Relaxed structures from a DFT study of C on Si's site near the interface of SiO2 on the polar faces of 4H-SiC

They can include metastable forms and reference structures, such as a clean host or a free molecule. Learned potentials proposed many of the starting structures, and made any amorphous part.

A periodic cell (C183H16O126Si239), relaxed in HSE06:
564
Lattice="10.6704 11.089 0 -11.524 11.089 0 -0.8096 0.6209 25.9901" pbc="T T T"
C 4.054 4.639 0.524
C 3.633 15.717 0.519
C 3.165 7.624 0.649
C 2.741 18.711 0.641
C -4.94 6.861 0.72
C 6.15 6.863 0.724
C -2.828 9.037 0.719
C 8.271 9.03 0.72
C -6.593 12.725 0.665
C 4.509 12.708 0.668
C 0.54 16.39 0.737
C 1.886 2.382 0.779
C -1.076 3.051 0.819
C 0.986 5.308 0.783
C -1.904 6.07 0.828
C 0.18 8.293 0.822
C -5.795 9.818 0.795
C -8.781 10.561 0.776
C 2.313 10.561 0.78
C -0.679 11.208 0.787
C 10.424 11.202 0.785
C 7.536 12.129 0.754
C -3.573 12.151 0.754
C 1.453 13.471 0.779
C -1.525 14.151 0.81
C 6.608 14.975 0.797
C -2.344 17.16 0.821
C -0.246 19.379 0.819
C 5.296 9.779 0.851
C -4.527 15.008 0.855
Si 2.79 5.865 1.237
Si -7.899 13.989 1.248
Si 3.199 13.978 1.248
Si 2.324 16.937 1.184
Si -6.221 8.086 1.345
Si -4.069 10.336 1.285
Si 7.028 10.313 1.298
Si 5.31 16.215 1.307
Si 0.615 3.583 1.413
Si -2.356 4.32 1.408
Si -3.241 7.324 1.361
Si 4.86 8.037 1.4
Si 1.891 8.82 1.361
Si -1.119 9.504 1.392
Si -7.065 11.045 1.376
Si 4.031 11.027 1.386
Si -10.065 11.751 1.397
Si 1.027 11.752 1.399
Si -4.942 13.279 1.38
Si 6.17 13.259 1.368
Si 0.171 14.671 1.401
Si -2.804 15.42 1.416
Si -5.833 16.254 1.364
Si -0.656 17.674 1.449
Si -3.675 18.411 1.363
Si 1.467 19.907 1.357
Si -1.544 20.588 1.392
Si -0.218 6.589 1.463
Si -1.9 12.462 1.515
Si 9.206 12.451 1.519
C 2.324 16.927 3.134
C 2.948 5.902 3.234
C -3.209 7.321 3.243
C -6.217 8.072 3.226
C 1.9 8.808 3.244
C -4.069 10.328 3.201
C 7.014 10.283 3.212
C -7.907 13.986 3.172
C 3.193 13.973 3.173
C 5.303 16.196 3.206
C -3.647 18.409 3.242
C 1.479 19.893 3.243
C 0.649 3.631 3.284
C -2.353 4.358 3.277
C -0.178 6.568 3.309
C 4.824 7.865 3.303
C -1.099 9.525 3.271
C -7.065 11.039 3.252
C 4.039 10.995 3.26
C -10.055 11.758 3.273
C 1.037 11.757 3.275
C -1.932 12.485 3.347
C 6.167 13.23 3.251
C -4.951 13.279 3.26
C 0.178 14.702 3.276
C -2.827 15.463 3.283
C -5.954 16.35 3.286
C -0.651 17.661 3.3
C -1.526 20.609 3.271
C 9.176 12.474 3.35
Si 2.389 4.151 3.846
C 4.453 6.343 3.836
Si -4.502 8.577 3.841
Si 1.909 15.209 3.828
Si 4.022 17.428 3.83
Si 0.22 1.903 3.932
Si -0.639 4.848 3.904
Si -3.656 5.595 3.862
Si 1.553 7.078 3.876
Si -1.497 7.804 3.898
Si 6.565 8.521 3.854
Si 3.603 9.249 3.885
Si -7.489 9.307 3.873
Si 0.616 10.027 3.891
Si 8.718 10.739 3.911
Si -2.376 10.756 3.908
Si -5.363 11.537 3.873
Si 5.74 11.504 3.874
Si 2.759 12.247 3.868
Si -8.34 12.27 3.866
Si -0.223 12.987 3.931
Si -3.24 13.734 3.903
Si 7.872 13.721 3.9
Si -6.25 14.526 3.865
Si 4.882 14.47 3.851
Si -1.098 15.94 3.903
Si -4.137 16.715 3.873
Si 1.07 18.158 3.858
Si -1.945 18.893 3.897
Si 0.19 21.115 3.889
C 4.453 6.342 5.527
C 2.346 4.12 5.744
C -4.507 8.567 5.738
C 6.592 8.563 5.741
C 4.885 14.468 5.748
C 1.915 15.213 5.737
C 4.026 17.432 5.731
C 0.201 1.897 5.802
C -0.652 4.85 5.778
C -3.655 5.596 5.75
C 1.494 7.08 5.758
C -1.511 7.808 5.775
C -7.49 9.304 5.764
C 3.601 9.302 5.767
C 0.619 10.03 5.781
C -2.376 10.756 5.785
C 8.722 10.753 5.787
C -5.357 11.508 5.76
C 5.741 11.503 5.761
C -8.341 12.262 5.766
C 2.756 12.259 5.765
C -0.229 12.987 5.801
C -3.232 13.724 5.778
C 7.869 13.721 5.777
C -6.219 14.468 5.752
C -1.084 15.94 5.776
C -4.083 16.691 5.753
C 1.067 18.161 5.751
C -1.94 18.896 5.776
C 0.194 21.118 5.78
Si 2.781 5.849 6.332
Si 4.879 8.048 6.32
Si -5.81 16.213 6.31
Si 0.643 3.628 6.383
Si -2.369 4.361 6.375
Si -0.213 6.58 6.373
Si -3.232 7.329 6.363
Si -6.212 8.067 6.372
Si 1.905 8.8 6.398
Si -1.088 9.533 6.402
Si -4.084 10.279 6.398
Si 7.014 10.274 6.397
Si -7.062 11.026 6.394
Si 4.035 11.023 6.392
Si -10.042 11.757 6.407
Si 1.053 11.758 6.407
Si -1.949 12.486 6.388
Si 9.152 12.483 6.388
Si -4.943 13.229 6.379
Si 6.157 13.224 6.38
Si -7.913 13.98 6.396
Si 3.185 13.979 6.388
Si 0.211 14.718 6.383
Si -2.8 15.454 6.374
Si 5.302 16.199 6.362
Si 2.336 16.931 6.384
Si -0.643 17.668 6.373
Si -3.659 18.418 6.369
Si 1.481 19.886 6.392
Si -1.514 20.62 6.403
C 2.775 5.847 8.245
C -0.21 6.584 8.245
C -3.235 7.334 8.236
C 4.882 8.049 8.23
C -2.795 15.45 8.248
C -5.811 16.214 8.207
C 5.299 16.201 8.242
C -0.638 17.672 8.247
C -3.661 18.424 8.238
C 0.647 3.629 8.257
C -2.366 4.358 8.25
C -6.21 8.065 8.265
C -9.189 8.797 8.28
C 1.906 8.8 8.282
C -1.087 9.537 8.283
C -4.085 10.282 8.287
C 7.013 10.278 8.285
C -7.063 11.021 8.288
C 4.033 11.02 8.284
C -10.045 11.759 8.294
C 1.051 11.761 8.294
C -1.949 12.482 8.258
C 9.15 12.48 8.258
C -4.946 13.218 8.258
C 6.153 13.215 8.26
C -7.911 13.974 8.288
C 3.186 13.974 8.285
C 0.217 14.719 8.258
C 2.333 16.93 8.28
C -1.512 20.625 8.284
Si -1.055 3.107 8.847
Si -1.933 6.116 8.822
Si -1.485 14.196 8.847
Si 6.565 14.947 8.834
Si -4.54 14.955 8.816
Si -2.361 17.206 8.823
Si 1.062 5.35 8.893
Si -4.932 6.832 8.887
Si -7.908 7.566 8.915
Si 3.191 7.564 8.901
Si 0.198 8.303 8.9
Si -2.802 9.048 8.902
Si -5.789 9.785 8.921
Si 5.306 9.775 8.904
Si -8.765 10.523 8.916
Si 2.331 10.524 8.915
Si -11.761 11.267 8.908
Si -0.665 11.268 8.908
Si -3.651 12.01 8.914
Si 7.447 12.006 8.914
Si -6.642 12.741 8.94
Si 4.456 12.739 8.938
Si -9.614 13.49 8.924
Si 1.482 13.491 8.924
Si -7.49 15.701 8.902
Si 3.607 15.697 8.916
Si 0.626 16.436 8.91
Si -5.364 17.921 8.873
Si -0.228 19.39 8.901
Si -3.227 20.136 8.902
C -1.043 3.093 10.705
C -1.934 6.121 10.668
C -1.472 14.183 10.705
C -4.546 14.942 10.668
C 6.556 14.936 10.682
C -2.361 17.211 10.668
C 1.057 5.344 10.804
C -4.931 6.83 10.781
C -7.904 7.567 10.819
C 3.194 7.567 10.807
C 0.194 8.296 10.787
C -2.802 9.046 10.794
C -5.788 9.784 10.823
C 5.307 9.779 10.811
C -8.769 10.524 10.802
C 2.327 10.525 10.8
C -11.765 11.274 10.796
C -0.669 11.275 10.796
C -3.647 12.014 10.821
C 7.451 12.011 10.821
C -9.616 13.498 10.826
C 1.481 13.499 10.827
C -7.486 15.7 10.809
C 3.612 15.697 10.82
C 0.625 16.431 10.817
C -5.36 17.92 10.77
C -0.232 19.384 10.788
C -3.228 20.135 10.793
C -6.645 12.739 10.864
C 4.453 12.738 10.865
Si -2.365 4.354 11.086
Si -2.795 15.444 11.081
Si -1.511 1.426 11.45
Si 0.605 3.623 11.448
Si -5.326 5.093 11.384
Si 2.766 5.844 11.443
Si -0.255 6.561 11.387
Si -3.215 7.299 11.383
Si -9.2 8.799 11.416
Si 1.898 8.799 11.41
Si -1.084 9.543 11.39
Si -4.078 10.281 11.436
Si 7.018 10.279 11.431
Si -10.052 11.765 11.404
Si 1.044 11.765 11.404
Si -1.938 12.516 11.45
Si -4.92 13.257 11.441
Si 6.178 13.253 11.446
Si -5.755 16.184 11.376
Si -0.685 17.65 11.392
Si -3.644 18.388 11.378
Si -1.511 20.632 11.391
Si -6.196 8.06 11.461
Si 4.9 8.059 11.453
Si -7.076 10.998 11.478
Si 4.022 10.996 11.473
Si -7.923 13.992 11.492
Si 3.174 13.99 11.497
Si 0.176 14.711 11.453
Si 2.338 16.932 11.45
C -2.359 4.337 12.808
C -2.788 15.425 12.804
C -5.28 5.081 13.262
C 2.784 5.858 13.346
C -0.284 6.529 13.287
C -3.196 7.268 13.276
C -9.22 8.795 13.289
C 1.878 8.794 13.284
C -1.081 9.557 13.258
C -4.078 10.28 13.323
C 7.017 10.279 13.319
C -10.049 11.766 13.259
C 1.048 11.766 13.259
C -5.708 16.17 13.255
C -0.714 17.619 13.291
C -3.625 18.356 13.272
C -1.509 20.646 13.258
C -1.516 1.452 13.424
C 0.563 3.626 13.401
C -6.178 8.054 13.401
C 4.918 8.054 13.394
C -7.078 10.98 13.4
C 4.02 10.978 13.396
C -1.943 12.541 13.424
C -4.904 13.268 13.372
C 6.193 13.266 13.376
C 0.135 14.714 13.405
C 2.357 16.947 13.353
C -7.943 14.012 13.454
C 3.154 14.01 13.458
Si -0.904 4.792 13.836
Si -3.459 5.435 13.784
Si -1.501 7.812 13.836
Si -1.334 15.88 13.834
Si -3.888 16.524 13.779
Si -1.931 18.901 13.836
Si -2.742 2.881 13.867
Si -6.542 6.297 13.915
Si 4.554 6.297 13.909
Si 1.421 7.07 13.884
Si 6.662 8.525 13.949
Si -10.481 10.045 13.877
Si 0.618 10.044 13.876
Si -2.368 10.774 13.923
Si 8.727 10.773 13.921
Si -3.171 13.97 13.864
Si -6.177 14.505 13.949
Si 0.992 18.159 13.889
Si 0.223 1.873 13.986
Si 2.245 4.197 14.033
Si -4.433 8.525 13.953
Si -7.543 9.214 14.029
Si 3.555 9.213 14.025
Si -5.355 11.521 13.959
Si 5.742 11.518 13.96
Si -8.364 12.237 13.955
Si 2.733 12.235 13.955
Si -0.204 12.961 13.987
Si 4.921 14.503 13.954
Si 1.817 15.285 14.037
C -2.378 4.406 15.124
C -2.808 15.495 15.121
H 1.262 7.14 15.332
H 0.832 18.23 15.336
O -6.304 6.16 15.543
O 4.792 6.161 15.538
O -1.556 7.94 15.466
O -10.429 10.214 15.521
O 0.67 10.211 15.52
O -1.989 19.029 15.466
O 0.424 1.657 15.646
O 1.988 4.487 15.648
O -4.103 8.559 15.583
O 6.989 8.559 15.579
O -7.773 8.938 15.646
O 3.326 8.936 15.643
O -2.36 10.509 15.552
O 8.732 10.509 15.55
O -5.458 11.541 15.575
O 5.637 11.537 15.577
O -8.575 12.119 15.585
O 2.524 12.114 15.585
O -0.001 12.743 15.647
O -6.012 14.72 15.579
O 5.085 14.718 15.584
O 1.561 15.574 15.653
Si -2.607 8.999 16.117
Si -3.04 20.088 16.115
H -2.396 4.447 16.209
Si -9.998 11.633 16.211
Si 1.1 11.629 16.211
H -2.825 15.537 16.206
Si -6.342 16.003 16.507
Si 4.756 16.002 16.511
H -0.708 1.764 17.086
Si 2.396 5.136 17.085
O 2.439 6.75 17.079
Si -8.026 8.246 17.107
Si 3.071 8.246 17.104
Si -5.309 11.842 17.141
Si 5.787 11.839 17.142
H -1.132 12.853 17.084
Si 1.97 16.224 17.088
O 2.014 17.839 17.082
O -4.079 12.867 17.328
O 7.017 12.862 17.331
O -7.649 15.66 17.391
O 3.449 15.659 17.395
O -4.832 5.276 17.647
O -5.259 16.367 17.642
O -2.344 8.94 17.683
O -6.644 12.553 17.738
O 4.453 12.551 17.74
O -2.777 20.03 17.682
O -6.571 8.192 17.794
O 4.525 8.19 17.793
O -9.877 11.491 17.811
O 1.22 11.489 17.811
O -1.085 1.548 17.948
O -5.037 10.409 17.855
O 6.058 10.406 17.857
O -1.512 12.637 17.944
O -9.024 9.095 18.056
O 2.073 9.095 18.055
O 1.506 4.593 18.321
O 1.08 15.682 18.324
Si -2.92 13.248 18.385
Si 8.175 13.245 18.39
O -2.389 3.778 18.513
O -2.812 14.87 18.509
Si -5.525 9.073 18.635
Si 5.57 9.071 18.636
O -2.156 6.477 18.708
O -2.579 17.57 18.712
Si -2.711 7.986 18.929
Si -9.622 10.32 18.93
Si 1.475 10.318 18.931
Si -3.139 19.077 18.93
O -4.321 8.076 19.035
O -4.75 19.162 19.036
Si -6.979 13.309 19.135
Si 4.118 13.307 19.137
Si -5.228 5.037 19.241
Si -5.655 16.129 19.237
O -8.54 13.697 19.27
O 2.558 13.696 19.272
O -6.051 14.577 19.404
O 5.047 14.574 19.408
Si -2.411 5.072 19.486
Si -2.837 16.162 19.485
Si 1.882 3.716 19.646
Si 1.455 14.803 19.647
H -6.278 5.936 19.711
O 0.069 10.021 19.657
H -6.704 17.028 19.707
O -0.358 21.111 19.656
O 7.748 12.55 19.787
O -3.349 12.553 19.782
O -6.232 9.562 19.987
O 4.864 9.558 19.989
O -3.888 5.23 20.128
O -8.585 10.66 20.149
O -4.314 16.319 20.123
O 0.525 3.017 20.185
O 2.512 10.657 20.15
O 0.098 14.103 20.183
O -2.049 8.593 20.256
O -6.569 12.257 20.28
O 4.529 12.254 20.282
O -2.48 19.689 20.255
O -1.322 4.852 20.651
Si -7.039 10.77 20.664
Si 4.058 10.767 20.667
O -1.751 15.937 20.652
Si -1.007 9.686 20.814
Si -1.432 20.777 20.814
O 2.438 4.659 20.871
O 2.008 15.745 20.875
Si -0.515 3.602 21.293
O -1.855 10.971 21.311
O 9.251 10.976 21.315
Si -2.85 12.251 21.282
Si 8.25 12.252 21.287
Si -0.943 14.686 21.291
O -1.55 2.459 21.74
O -1.975 13.542 21.739
O 1.069 6.701 21.764
O 0.632 17.781 21.77
O -0.241 9.008 22.07
O -0.665 20.095 22.068
Si 1.663 5.246 22.175
O -6.579 10.686 22.216
O 4.52 10.684 22.219
O -4.175 12.029 22.208
O 6.928 12.019 22.215
Si 1.232 16.329 22.178
O 0.419 4.221 22.484
O -0.012 15.302 22.486
Si 0.211 7.636 22.767
Si -0.227 18.721 22.768
Si -5.474 11.531 23.065
Si 5.624 11.526 23.071
O -1.093 6.782 23.241
O -1.547 17.881 23.229
O 2.541 5.493 23.512
O 2.112 16.572 23.514
O -6.305 12.657 23.844
O 4.799 12.658 23.845
O 1.16 7.931 24.049
O -2.699 15.557 24.131
O 0.726 19.009 24.05
O -2.226 4.468 24.155
O -1.33 2.034 24.347
O -6.023 5.996 24.333
O -7.159 8.19 24.293
O -4.417 8.246 24.316
O 3.936 8.19 24.297
O -4.93 10.653 24.296
O 6.154 10.65 24.31
O -7.403 14.792 24.257
O 3.705 14.786 24.26
O -6.45 17.086 24.336
O -4.85 19.337 24.318
O -8.716 10.119 24.357
O 2.383 10.123 24.37
O -2.386 10.381 24.367
O -11.099 11.245 24.36
O -0.003 11.266 24.361
O -8.897 12.673 24.391
O 2.202 12.676 24.391
O -1.791 13.124 24.351
O -2.82 21.473 24.365
Si -1.463 5.881 24.521
Si -1.933 16.968 24.497
Si -7.846 16.268 24.627
Si 3.255 16.259 24.624
Si -5.779 7.516 24.844
Si -8.656 8.565 24.782
Si 2.444 8.568 24.792
Si -7.443 13.294 24.77
Si 3.658 13.287 24.772
Si 5.314 7.517 24.851
Si -3.784 9.679 24.854
Si 7.308 9.679 24.858
Si -9.599 11.324 24.925
Si 1.497 11.329 24.93
Si -1.47 11.636 24.916
Si 9.632 11.629 24.914
Si -2.285 3.122 25.086
Si -2.745 14.222 25.077
O -0.051 5.693 25.348
O -0.526 16.754 25.316
O -2.508 6.773 25.39
O 7.035 13.227 25.37
O -4.107 13.264 25.369
O -2.967 17.855 25.381
H 0.991 3.014 25.675
H -0.65 8.864 25.718
H 4.446 10.353 25.748
H -6.635 10.451 25.693
H 0.561 14.1 25.675
H 5.83 15.582 25.693
H -1.075 19.955 25.715
H -5.345 15.66 25.75
